Relaxed structures from a DFT study of S on As's site at the Ga core of the perfect 60° dislocation in GaAs (F-43m)

They can include metastable forms and reference structures, such as a clean host or a free molecule. Learned potentials proposed many of the starting structures, and made any amorphous part.

The defect in the dipole's cell (As287Ga288S, charge -1), relaxed in r2SCAN:
576
Lattice="18.9511 -19.7375 -0.8986 22.6495 19.7375 0.508 0 0 16.0337" pbc="T T T"
As 24.768 -0.435 -0.212
As 23.013 -3.713 0.015
Ga 18.338 -2.883 0.001
Ga 25.316 -2.863 0.016
Ga 23.179 -6.173 0.142
As 16.101 -3.757 0.087
As 20.643 -16.858 0.207
Ga 23.022 -16.023 0.205
As 23.189 -13.556 0.235
As 25.609 -10.269 0.231
Ga 20.924 -9.455 0.222
As 20.872 -6.995 0.164
As 27.964 -6.905 0.206
Ga 16.266 -6.199 0.224
As 30.357 -3.401 0.177
Ga 16.11 -16.044 0.262
As 16.271 -13.589 0.324
Ga 25.554 -12.76 0.252
Ga 18.573 -12.745 0.264
As 18.62 -10.289 0.266
Ga 27.956 -9.424 0.271
Ga 30.306 -5.955 0.27
Ga 14.063 -9.488 0.385
As 14.01 -7.064 0.39
Ga 11.649 -3.017 0.415
As 11.143 -0.642 0.385
As 11.776 -10.296 0.511
Ga 32.93 -2.713 0.458
Ga 9.476 -6.366 0.622
As 33.589 -0.324 0.627
Ga 35.949 0.408 0.649
As 7.162 -7.041 0.728
As 9.474 -3.983 0.744
As 40.439 -0.437 0.655
As 36.458 2.848 0.831
Ga 5.173 -2.853 0.875
Ga 1.204 0.441 1.044
Ga 32.131 3.978 1.002
Ga 34.43 7.032 0.957
As 5.714 -0.436 1.071
Ga 8.139 0.333 1.067
Ga 30.263 0.965 1.141
As 8.824 2.747 1.138
As 32.101 6.366 1.059
Ga 29.812 10.289 1.172
S 29.832 3.35 1.291
Ga 11.36 3.455 1.268
As 11.316 6.006 1.252
Ga 13.653 6.928 1.331
Ga 27.532 7.12 1.288
As 13.659 9.449 1.276
As 27.511 9.531 1.285
Ga 16.005 10.273 1.349
As 16.067 12.758 1.346
Ga 25.331 13.595 1.345
Ga 25.446 3.741 1.428
As 18.408 6.15 1.416
As 25.304 6.19 1.377
Ga 20.714 6.981 1.416
As 20.671 9.443 1.382
Ga 22.974 10.282 1.361
As 23.029 12.739 1.381
Ga 18.427 13.557 1.391
As 18.627 16.019 1.446
As 25.506 16.046 1.418
As 14.448 -0.544 1.546
As 16.256 2.835 1.471
As 23.21 2.86 1.531
Ga 18.561 3.684 1.505
Ga 20.999 16.864 1.459
Ga 16.678 0.385 1.674
As 21.351 -0.442 1.768
As 28.274 -0.267 1.809
Ga 23.606 0.416 1.759
As 19.519 -3.719 2.028
Ga 21.795 -2.883 1.99
As 26.62 -3.623 2.058
Ga 14.936 -2.93 2.073
Ga 28.957 -2.675 2.089
Ga 19.528 -16.024 2.219
Ga 22.037 -12.731 2.24
As 22.094 -10.265 2.228
Ga 24.425 -9.443 2.224
As 17.419 -7.018 2.228
As 24.396 -6.966 2.161
Ga 19.697 -6.174 2.16
Ga 26.723 -6.106 2.182
As 17.194 -16.886 2.253
As 19.706 -13.565 2.261
Ga 15.166 -12.74 2.339
As 29.12 -10.311 2.293
Ga 17.477 -9.465 2.275
As 31.478 -6.876 2.301
As 15.193 -10.303 2.373
Ga 12.872 -6.266 2.412
Ga 33.857 -6.114 2.443
As 12.754 -3.853 2.398
Ga 10.639 -9.52 2.541
As 34.019 -3.637 2.486
Ga 32.321 0.723 2.512
As 10.615 -7.121 2.598
Ga 36.451 -2.864 2.554
As 36.983 -0.436 2.664
Ga 39.356 0.414 2.669
Ga 6.076 -6.203 2.759
Ga 8.465 -3.091 2.792
Ga 35.403 3.77 2.831
As 6.163 -3.772 2.854
As 35.522 6.197 2.937
As 2.279 -0.414 3.042
As 33.107 3.034 2.96
As 9.055 -0.724 3.094
Ga 4.654 0.438 3.074
As 5.204 2.867 3.106
Ga 7.653 3.624 3.137
Ga 30.991 7.125 3.106
As 7.76 6.116 3.162
Ga 10.14 6.897 3.235
As 30.963 9.525 3.153
As 12.671 2.707 3.312
Ga 28.716 3.972 3.3
As 28.699 6.366 3.271
Ga 12.489 10.332 3.257
Ga 26.386 10.324 3.306
As 26.424 12.756 3.338
Ga 13.152 0.236 3.428
As 26.585 2.916 3.447
Ga 14.993 3.637 3.431
As 14.881 6.124 3.36
As 21.881 6.159 3.43
Ga 17.21 6.965 3.406
Ga 24.158 7.008 3.385
As 17.182 9.442 3.363
As 24.112 9.458 3.361
Ga 19.512 10.262 3.385
As 19.575 12.727 3.394
Ga 21.903 13.564 3.395
Ga 24.436 16.891 3.439
As 19.77 2.856 3.538
Ga 22.044 3.703 3.518
As 22.102 16.021 3.453
As 17.896 -0.447 3.73
Ga 20.155 0.408 3.73
Ga 27.05 0.497 3.741
As 24.82 -0.418 3.804
As 23.021 -3.704 4.023
Ga 18.338 -2.882 4.01
Ga 25.328 -2.855 4.02
Ga 23.183 -6.167 4.149
As 16.102 -3.756 4.096
As 20.641 -16.858 4.214
Ga 23.021 -16.023 4.213
As 23.188 -13.556 4.243
As 25.608 -10.27 4.238
Ga 20.925 -9.452 4.23
As 20.875 -6.991 4.172
As 27.96 -6.909 4.21
Ga 16.268 -6.197 4.232
As 30.332 -3.414 4.172
Ga 16.087 -16.045 4.259
As 16.262 -13.588 4.329
Ga 25.553 -12.761 4.26
Ga 18.568 -12.745 4.27
As 18.619 -10.288 4.274
Ga 27.954 -9.428 4.277
Ga 30.3 -5.967 4.269
Ga 14.067 -9.484 4.394
As 14.012 -7.061 4.398
Ga 11.65 -3.021 4.424
As 11.145 -0.645 4.393
As 11.783 -10.292 4.521
Ga 32.863 -2.697 4.462
Ga 9.476 -6.368 4.631
As 33.378 -0.253 4.558
Ga 35.828 0.44 4.63
As 7.163 -7.047 4.738
As 40.438 -0.439 4.659
As 9.475 -3.985 4.753
As 36.417 2.861 4.819
Ga 5.175 -2.854 4.885
Ga 32.137 3.965 5.009
Ga 34.44 7.039 4.967
As 5.718 -0.438 5.078
Ga 8.14 0.333 5.075
Ga 1.203 0.442 5.05
As 8.824 2.747 5.147
As 32.127 6.356 5.078
As 29.9 3.132 5.215
Ga 29.815 10.283 5.185
Ga 11.361 3.455 5.276
As 11.317 6.006 5.26
Ga 13.653 6.928 5.338
Ga 27.55 7.096 5.305
As 13.658 9.449 5.282
As 27.518 9.512 5.294
As 18.409 6.149 5.426
As 25.31 6.192 5.39
Ga 20.714 6.98 5.43
As 20.672 9.441 5.392
Ga 16.005 10.273 5.356
Ga 22.975 10.279 5.373
As 23.031 12.736 5.391
As 16.068 12.759 5.351
Ga 18.428 13.556 5.399
Ga 25.332 13.593 5.36
As 25.508 16.044 5.428
As 16.258 2.834 5.481
As 23.218 2.862 5.539
Ga 18.562 3.683 5.517
Ga 25.454 3.746 5.458
As 18.627 16.019 5.451
Ga 20.999 16.861 5.466
As 14.448 -0.544 5.556
Ga 16.677 0.385 5.687
As 21.363 -0.44 5.775
As 28.26 -0.36 5.8
Ga 23.62 0.419 5.765
As 19.524 -3.717 6.036
Ga 21.801 -2.881 5.999
As 26.608 -3.651 6.071
Ga 14.936 -2.93 6.082
Ga 28.958 -2.767 6.12
Ga 30.257 0.893 6.055
Ga 19.518 -16.024 6.221
Ga 22.033 -12.734 6.247
As 22.091 -10.268 6.236
Ga 24.422 -9.45 6.232
As 17.421 -7.016 6.237
As 24.39 -6.974 6.169
Ga 19.7 -6.172 6.168
Ga 26.718 -6.13 6.192
As 17.176 -16.883 6.251
As 19.701 -13.565 6.267
As 29.119 -10.311 6.3
Ga 17.48 -9.462 6.284
As 31.477 -6.876 6.304
Ga 15.172 -12.736 6.351
As 15.196 -10.3 6.383
Ga 12.872 -6.268 6.421
Ga 33.855 -6.107 6.44
As 12.754 -3.855 6.407
As 34.013 -3.62 6.468
Ga 10.639 -9.524 6.551
As 10.614 -7.125 6.608
Ga 36.448 -2.855 6.552
As 36.936 -0.419 6.627
Ga 39.33 0.419 6.652
Ga 32.572 0.713 6.71
Ga 6.076 -6.207 6.768
Ga 8.464 -3.093 6.8
As 6.162 -3.775 6.864
Ga 35.443 3.779 6.861
As 2.286 -0.414 7.043
As 33.155 3.074 6.988
As 35.531 6.204 6.951
As 9.052 -0.726 7.103
Ga 4.658 0.439 7.079
As 5.205 2.868 7.112
Ga 7.653 3.624 7.145
Ga 30.996 7.11 7.114
As 7.76 6.117 7.17
Ga 10.14 6.897 7.242
As 30.965 9.513 7.164
As 12.671 2.707 7.32
Ga 28.767 3.909 7.258
As 28.715 6.317 7.28
Ga 12.489 10.331 7.263
Ga 26.395 10.306 7.318
As 26.427 12.743 7.348
Ga 13.148 0.236 7.436
Ga 14.993 3.637 7.44
As 14.88 6.123 7.368
As 21.886 6.156 7.441
Ga 17.21 6.963 7.414
Ga 24.165 7.004 7.401
As 17.183 9.438 7.369
As 24.115 9.454 7.373
Ga 19.511 10.26 7.394
As 19.576 12.725 7.4
Ga 21.904 13.562 7.403
Ga 24.437 16.893 7.445
As 19.777 2.856 7.548
As 26.604 2.912 7.47
Ga 22.054 3.7 7.533
As 22.106 16.019 7.458
As 17.903 -0.446 7.739
Ga 20.166 0.408 7.741
As 24.829 -0.433 7.811
Ga 27.055 0.492 7.767
As 23.021 -3.707 8.033
Ga 18.34 -2.881 8.019
Ga 25.331 -2.87 8.039
As 16.104 -3.755 8.104
As 20.636 -16.856 8.217
Ga 23.018 -16.023 8.218
As 25.607 -10.272 8.247
Ga 20.926 -9.452 8.239
As 20.875 -6.992 8.181
As 27.96 -6.915 8.222
Ga 16.268 -6.197 8.241
Ga 23.183 -6.17 8.159
As 30.344 -3.432 8.198
Ga 16.107 -16.041 8.278
As 16.268 -13.585 8.341
As 23.186 -13.556 8.25
Ga 25.552 -12.762 8.267
Ga 18.572 -12.743 8.28
As 18.621 -10.287 8.283
Ga 27.954 -9.433 8.286
Ga 30.305 -5.984 8.283
Ga 14.066 -9.486 8.404
As 14.013 -7.062 8.407
Ga 11.649 -3.023 8.432
As 11.143 -0.648 8.399
As 11.783 -10.296 8.531
Ga 32.893 -2.739 8.478
Ga 9.475 -6.372 8.64
As 40.44 -0.435 8.637
As 7.163 -7.053 8.747
As 33.519 -0.319 8.675
Ga 35.925 0.437 8.67
As 9.474 -3.988 8.761
As 36.445 2.866 8.849
Ga 5.173 -2.853 8.891
Ga 1.204 0.444 9.043
Ga 32.128 3.948 9.044
Ga 34.437 7.034 8.981
As 5.715 -0.437 9.086
Ga 8.138 0.333 9.084
As 32.127 6.343 9.091
As 8.823 2.747 9.155
Ga 29.815 10.275 9.193
As 29.891 3.11 9.262
Ga 11.359 3.455 9.284
As 11.316 6.006 9.268
Ga 13.652 6.928 9.346
Ga 27.571 7.056 9.315
As 13.657 9.449 9.289
As 27.526 9.483 9.304
As 16.068 12.757 9.346
As 18.409 6.149 9.434
As 25.319 6.179 9.401
Ga 20.715 6.979 9.437
As 20.671 9.44 9.4
Ga 16.004 10.271 9.358
Ga 22.975 10.278 9.382
As 23.03 12.736 9.399
Ga 18.427 13.557 9.4
Ga 25.331 13.594 9.363
As 18.63 16.021 9.444
As 25.507 16.045 9.434
As 16.26 2.835 9.489
Ga 18.566 3.684 9.526
Ga 25.472 3.731 9.484
Ga 21.002 16.865 9.466
As 14.446 -0.544 9.562
As 23.23 2.856 9.555
Ga 16.675 0.385 9.692
As 21.377 -0.44 9.784
As 28.284 -0.362 9.824
Ga 23.642 0.414 9.784
As 19.524 -3.717 10.044
Ga 21.801 -2.882 10.009
As 26.612 -3.655 10.087
Ga 14.935 -2.93 10.09
Ga 28.964 -2.77 10.142
Ga 30.299 0.871 10.092
Ga 19.529 -16.022 10.234
As 22.092 -10.268 10.246
Ga 24.423 -9.45 10.242
As 17.421 -7.016 10.245
As 24.391 -6.975 10.179
Ga 19.699 -6.172 10.177
Ga 26.72 -6.132 10.204
As 17.194 -16.881 10.269
As 19.706 -13.564 10.277
Ga 22.036 -12.733 10.256
As 29.118 -10.314 10.311
Ga 17.481 -9.462 10.293
As 31.478 -6.885 10.319
Ga 15.173 -12.736 10.363
As 15.197 -10.3 10.392
Ga 12.871 -6.269 10.43
Ga 33.862 -6.135 10.447
As 12.753 -3.856 10.416
As 34.039 -3.661 10.476
Ga 10.637 -9.527 10.559
As 10.614 -7.127 10.616
Ga 36.472 -2.869 10.559
As 37.035 -0.443 10.636
Ga 39.391 0.417 10.656
Ga 32.614 0.702 10.747
Ga 6.074 -6.203 10.772
Ga 8.464 -3.092 10.807
As 6.162 -3.772 10.87
Ga 35.442 3.777 10.884
As 2.276 -0.41 11.047
As 33.155 3.07 11.023
As 35.532 6.203 10.965
As 9.053 -0.724 11.11
Ga 4.652 0.44 11.085
As 5.202 2.868 11.119
Ga 30.994 7.101 11.126
Ga 7.651 3.623 11.152
As 7.759 6.115 11.178
As 30.965 9.506 11.173
As 12.67 2.708 11.327
As 28.727 6.275 11.304
Ga 10.139 6.895 11.251
Ga 12.489 10.325 11.274
Ga 26.392 10.312 11.311
Ga 13.148 0.236 11.444
Ga 14.992 3.638 11.447
Ga 28.807 3.851 11.367
As 14.879 6.125 11.376
As 21.887 6.155 11.448
Ga 17.209 6.966 11.421
Ga 24.167 6.998 11.406
As 17.18 9.442 11.375
As 24.115 9.451 11.378
Ga 19.509 10.263 11.399
As 19.573 12.728 11.405
As 26.425 12.747 11.35
Ga 21.901 13.566 11.408
As 26.619 2.894 11.498
Ga 22.063 3.699 11.544
As 22.102 16.025 11.463
Ga 24.435 16.895 11.451
As 19.782 2.857 11.557
As 17.898 -0.447 11.741
Ga 20.158 0.407 11.739
As 24.856 -0.429 11.829
Ga 27.102 0.476 11.824
As 23.022 -3.707 12.041
Ga 18.338 -2.882 12.026
As 16.102 -3.756 12.112
Ga 25.331 -2.869 12.054
As 20.644 -16.857 12.229
Ga 23.023 -16.023 12.228
Ga 20.926 -9.453 12.248
As 20.875 -6.992 12.189
As 27.962 -6.914 12.234
Ga 16.267 -6.198 12.249
Ga 23.182 -6.17 12.168
As 30.354 -3.428 12.212
Ga 16.107 -16.042 12.292
As 23.189 -13.556 12.26
Ga 25.553 -12.762 12.277
Ga 18.574 -12.744 12.29
As 18.621 -10.288 12.292
As 25.608 -10.272 12.256
Ga 27.955 -9.43 12.296
Ga 30.307 -5.976 12.294
As 16.271 -13.587 12.351
Ga 14.064 -9.488 12.412
As 14.011 -7.064 12.416
Ga 11.649 -3.019 12.44
As 11.142 -0.644 12.41
As 11.78 -10.3 12.54
Ga 32.919 -2.766 12.472
Ga 9.475 -6.368 12.646
As 33.655 -0.385 12.612
As 40.451 -0.437 12.664
Ga 36.005 0.421 12.654
As 7.162 -7.044 12.752
As 9.474 -3.985 12.769
Ga 5.172 -2.852 12.899
As 36.448 2.862 12.867
Ga 34.43 7.028 12.993
As 5.711 -0.435 13.094
Ga 8.137 0.333 13.091
Ga 1.211 0.443 13.061
Ga 32.098 3.927 13.081
As 32.121 6.327 13.103
As 8.822 2.747 13.163
Ga 29.811 10.286 13.193
Ga 11.359 3.455 13.292
As 11.315 6.006 13.278
Ga 27.555 7.087 13.294
As 13.657 9.449 13.302
As 27.519 9.506 13.299
As 29.907 3.006 13.39
As 18.407 6.151 13.441
As 25.318 6.175 13.406
Ga 13.652 6.928 13.356
Ga 20.714 6.981 13.442
As 20.67 9.443 13.406
Ga 16.005 10.269 13.371
Ga 22.974 10.283 13.384
As 23.028 12.74 13.405
As 16.068 12.753 13.364
Ga 18.428 13.554 13.412
Ga 25.33 13.596 13.368
As 25.504 16.048 13.441
As 16.257 2.835 13.495
Ga 18.561 3.685 13.529
Ga 25.494 3.723 13.51
As 18.635 16.016 13.462
Ga 21.006 16.864 13.479
As 14.448 -0.543 13.571
As 23.24 2.861 13.567
Ga 16.677 0.385 13.699
As 21.357 -0.442 13.779
Ga 23.614 0.413 13.771
As 28.328 -0.343 13.872
Ga 21.797 -2.883 14.015
As 19.52 -3.719 14.052
As 26.61 -3.655 14.096
Ga 14.936 -2.929 14.098
Ga 28.955 -2.738 14.141
Ga 19.532 -16.024 14.243
As 24.389 -6.978 14.188
Ga 19.698 -6.173 14.185
Ga 26.714 -6.127 14.213
As 17.2 -16.885 14.278
As 19.707 -13.566 14.286
Ga 22.037 -12.734 14.265
As 22.091 -10.269 14.254
As 29.119 -10.311 14.321
Ga 17.479 -9.464 14.301
Ga 24.422 -9.451 14.25
As 17.419 -7.017 14.253
As 31.478 -6.877 14.332
Ga 15.173 -12.739 14.371
As 15.195 -10.303 14.4
Ga 12.873 -6.264 14.437
As 12.754 -3.852 14.424
Ga 33.862 -6.127 14.464
As 34.036 -3.653 14.499
Ga 10.64 -9.516 14.564
As 10.616 -7.118 14.624
Ga 36.468 -2.867 14.571
Ga 32.648 0.577 14.599
Ga 30.293 0.841 14.628
As 37.025 -0.443 14.67
Ga 39.383 0.414 14.681
Ga 6.074 -6.202 14.781
Ga 8.464 -3.091 14.816
As 6.161 -3.771 14.878
Ga 35.421 3.769 14.904
As 33.146 2.997 15.021
As 35.532 6.195 14.971
As 9.053 -0.724 15.119
As 2.277 -0.411 15.065
Ga 4.653 0.439 15.098
As 5.204 2.867 15.13
Ga 30.984 7.136 15.109
Ga 7.652 3.624 15.162
As 7.76 6.116 15.188
As 30.964 9.534 15.176
As 12.67 2.708 15.336
Ga 28.764 3.993 15.281
As 28.694 6.383 15.311
Ga 10.14 6.897 15.261
Ga 12.488 10.331 15.284
Ga 26.388 10.317 15.317
As 14.88 6.124 15.385
Ga 17.209 6.966 15.43
Ga 24.162 7.008 15.403
As 17.181 9.442 15.387
As 24.111 9.458 15.383
Ga 19.51 10.264 15.409
As 19.574 12.729 15.418
As 26.424 12.752 15.357
Ga 21.902 13.566 15.418
Ga 13.149 0.236 15.452
As 26.651 2.877 15.523
Ga 14.992 3.638 15.455
Ga 22.046 3.699 15.541
As 21.884 6.158 15.453
As 22.101 16.024 15.478
Ga 24.435 16.894 15.462
As 19.77 2.856 15.56
Ga 20.161 0.407 15.748
As 17.899 -0.447 15.751
Ga 27.016 0.403 15.79
